Relaxed surfaces of MoCd7As16 (I222)

Miller indices refer to the conventional cell with roughly a = 11.4 Å, b = 11.3 Å, c = 9.4 Å. A slab's termination, or an adsorbate's site, needn't be the most stable one. Unless it was free, the lattice is the bulk crystal's, which may come from another functional.

A (101) slab (64 As, 28 Cd and 4 Mo atoms), relaxed in r2SCAN with the first 36 atoms held:
96
Lattice="9.3094 0 0 -4.8107 17.9866 0 0 0 28.635" pbc="T T F"
As 1.984 4.259 11.814
As -0.421 13.252 11.814
Cd 4.621 3.6 12.041
Cd 2.215 12.593 12.041
As 5.952 1.241 12.302
As 3.547 10.234 12.302
As 0.39 0.941 12.7
As -2.016 9.934 12.7
Cd 3.979 7.637 13.035
Cd 1.574 16.63 13.035
As 7.84 2.464 13.215
As 5.435 11.458 13.215
As 6.62 7.797 13.656
As 4.215 16.791 13.656
Cd -0.038 7.176 13.877
Cd -2.443 16.169 13.877
As 1.248 4.775 14.097
As -1.157 13.768 14.097
As 5.09 4.575 14.538
As 2.685 13.568 14.538
Cd 1.776 2.182 14.718
Cd -0.63 11.176 14.718
As 3.138 5.977 15.053
As 0.733 14.971 15.053
As 4.396 2.435 15.451
As 1.991 11.429 15.451
Cd 7.019 1.758 15.712
Cd 4.614 10.752 15.712
As 5.931 8.375 15.939
As 3.526 17.369 15.939
As 0.44 8.223 16.355
As -1.965 17.216 16.355
Cd 6.463 5.787 16.567
Cd 4.057 14.78 16.567
As 0.908 0.668 16.799
As -1.498 9.661 16.799
As 0.051 8.346 7.326
As -2.354 17.339 7.326
As 3.537 3.117 8.25
As -0.602 6.198 8.227
As 1.131 12.11 8.25
As -3.008 15.191 8.227
As 0.797 0.698 8.493
As -1.608 9.691 8.493
Cd 1.652 4.916 8.716
Cd -0.753 13.909 8.716
As 7.374 2.94 8.968
As 4.968 11.933 8.968
Cd 3.998 0.482 9.158
Cd 1.593 9.475 9.158
As 5.287 4.124 9.509
As 2.881 13.117 9.509
Cd 5.287 6.741 9.578
Cd 2.882 15.734 9.578
As 6.626 0.798 9.921
As 4.22 9.792 9.921
Mo 9.009 0.005 10.413
Mo 6.604 8.998 10.413
As -1.16 6.84 10.548
As -3.565 15.834 10.548
As 2.643 6.473 10.961
As 0.238 15.466 10.961
Cd -0.73 4.088 11.098
Cd -3.135 13.081 11.098
As 0.812 8.031 11.448
As -1.593 17.024 11.448
As -0.194 6.085 17.401
As -2.6 15.078 17.401
As 3.577 3.112 17.644
As 1.171 12.105 17.644
Mo 2.323 5.377 17.666
Mo -0.082 14.371 17.666
As 7.367 2.969 18.068
As 4.962 11.962 18.068
Cd 4.016 0.529 18.606
As 5.438 4.451 18.563
Cd 1.61 9.522 18.606
As 3.032 13.444 18.563
Cd 6.575 8.694 19.127
Cd 4.17 17.688 19.127
As 6.701 1.056 19.444
As 4.296 10.049 19.444
As -1.014 6.734 19.676
As -3.419 15.727 19.676
As 2.702 6.509 19.956
As 0.297 15.502 19.956
As 1.918 4.252 20.09
As -0.488 13.245 20.09
Cd -0.903 4.034 20.504
Cd -3.308 13.027 20.504
As 0.825 7.987 20.601
As -1.581 16.98 20.601
Cd 4.382 3.358 20.9
Cd 1.977 12.351 20.9
As 6.666 2.232 21.608
As 4.261 11.225 21.608

A (011) slab (32 As, 14 Cd and 2 Mo atoms, net moment 2 μB), relaxed in r2SCAN with the first 20 atoms held:
48
Lattice="9.3094 0 0 2.3301 9.0131 0 0 0 29.1651" pbc="T T F"
As 6.332 2.653 11.739
Cd 5.093 0.248 11.988
As 4.782 8.667 12.228
As 3.591 5.031 12.598
Cd 11.44 8.859 12.859
As 5.471 6.487 13.12
As 1.653 6.244 13.49
Cd 9.726 3.836 13.73
As 7.088 3.238 13.978
As 8.265 8.625 14.522
Cd 4.452 3.448 14.643
As 7.825 1.095 14.921
As 3.982 0.86 15.343
Cd 4.94 7.521 15.575
As 2.308 6.77 15.776
As 1.233 3.178 16.254
Mo 9.073 7.026 16.475
As 3.12 4.64 16.695
As 8.683 4.498 17.173
Cd 7.297 2.138 17.375
As 1.121 2.255 7.614
As 3.342 3.166 7.86
As 8.912 4.196 7.932
Cd 7.003 2.627 8.668
As 5.945 6.744 8.981
As 4.817 1.22 9.126
As 7.963 7.991 9.296
Mo 2.411 1.658 9.721
As 4.146 8.145 9.865
Cd 2.932 4.962 9.977
As 9.486 4.902 10.193
As 8.165 1.284 10.823
Cd 6.861 5.292 11.026
As 0.717 2.749 11.316
As 4.697 1.35 17.621
As 5.894 6.752 17.978
Cd 2.066 1.723 18.417
As 7.817 8.169 18.468
Cd 2.282 6.149 18.879
As 4.118 8.017 19.09
As 9.285 5.101 19.484
Cd 6.317 4.702 19.614
As 8.096 1.583 19.964
As 0.799 3.004 20.411
Cd 4.495 0.926 20.765
As 6.351 2.715 21.27
As 5.06 8.072 21.378
Cd 0.554 0.396 21.526

A (211) slab (64 As, 28 Cd and 4 Mo atoms, net moment 0.3 μB), relaxed in r2SCAN with the first 50 atoms held:
96
Lattice="9.3094 0 0 2.1686 14.5606 0 0 0 32.2961" pbc="T T F"
As 0.808 1.756 11.577
Cd 3.921 9.855 11.766
Cd 9.195 8.992 12.257
As 6.558 9.677 12.389
As 3.515 12.484 12.441
As 3.105 7.423 12.711
As 7.315 11.969 12.712
Cd 4.133 0.837 12.795
Mo 0 0 13.391
As 3.601 3.394 13.539
As 6.765 0.723 13.564
As 7.419 3.055 13.823
As 5.424 13.049 13.844
Cd 6.35 6.431 13.874
Cd 2.284 5.568 14.525
As 8.97 6.285 14.635
As 5.822 8.988 14.626
As 5.482 4.081 14.925
As 9.664 8.596 14.908
Cd 8.553 11.999 15.129
Cd 4.536 11.18 15.629
As 1.885 11.829 15.747
As 5.952 0.056 15.786
As 2.558 14.158 15.982
As 7.712 9.556 16.053
Cd 8.656 3.094 16.243
Cd 4.621 2.232 16.734
As 1.984 2.917 16.865
As 8.251 5.724 16.918
As 7.84 0.663 17.187
As 2.741 5.208 17.189
Cd 1.727 8.637 17.272
Mo 6.904 7.8 17.868
As 4.36 8.523 18.041
As 10.505 11.194 18.015
As 10.16 6.288 18.321
As 5.014 10.855 18.3
Cd 3.944 14.231 18.35
Cd 9.188 13.368 19.001
As 1.248 2.228 19.102
As 6.565 14.085 19.112
As 5.09 1.835 19.385
As 3.076 11.881 19.401
Cd 3.979 5.239 19.606
Cd 9.272 4.42 20.106
As 6.62 5.069 20.224
As 3.547 7.856 20.263
As 3.138 2.795 20.53
As 7.294 7.398 20.459
Cd 6.251 10.894 20.719
Cd 1.435 1.495 7.628
As 8.336 2.229 7.81
As 5.612 5.798 7.93
As 9.369 4.407 8.165
As 3.821 1.014 8.271
Cd 4.524 3.51 8.421
As 8.379 10.48 8.579
As 1.972 7.516 8.988
As 2.784 9.815 9.211
Cd 8.088 8.005 9.253
Mo 4.517 7.57 9.395
As 7.543 5.455 9.46
Cd 6.574 11.702 10.019
As 8.14 1.315 10.137
As 4.208 12.964 10.104
As 10.066 10.744 10.349
Cd 10.631 13.294 10.376
As 2.837 0.638 10.507
Cd 1.462 4.232 10.476
Cd 6.863 3.473 11.228
As 4.173 4.075 11.26
As 1.225 6.847 11.257
As 4.957 6.362 11.565
Cd 2.212 9.986 21.323
As 8.917 10.763 21.347
As 5.903 13.546 21.39
As 9.701 13.067 21.593
As 5.453 8.472 21.665
Cd 6.396 1.935 21.84
As 9.181 2.066 22.296
Mo 2.025 0.692 22.409
As 6.064 4.487 22.557
As 9.906 4.35 22.693
As 7.861 14.137 22.774
Cd 4.226 6.315 22.985
Cd 8.581 7.479 22.988
As 2.007 7.481 23.623
As 8.381 10.086 23.647
As 7.954 5.128 23.938
As 2.851 9.692 23.956
Cd 11.006 12.942 24.01
Cd 6.654 11.975 24.082
As 4.406 13.277 24.26
As 9.402 0.996 24.431
As 2.498 1.054 24.835
As 10.239 10.697 25.086
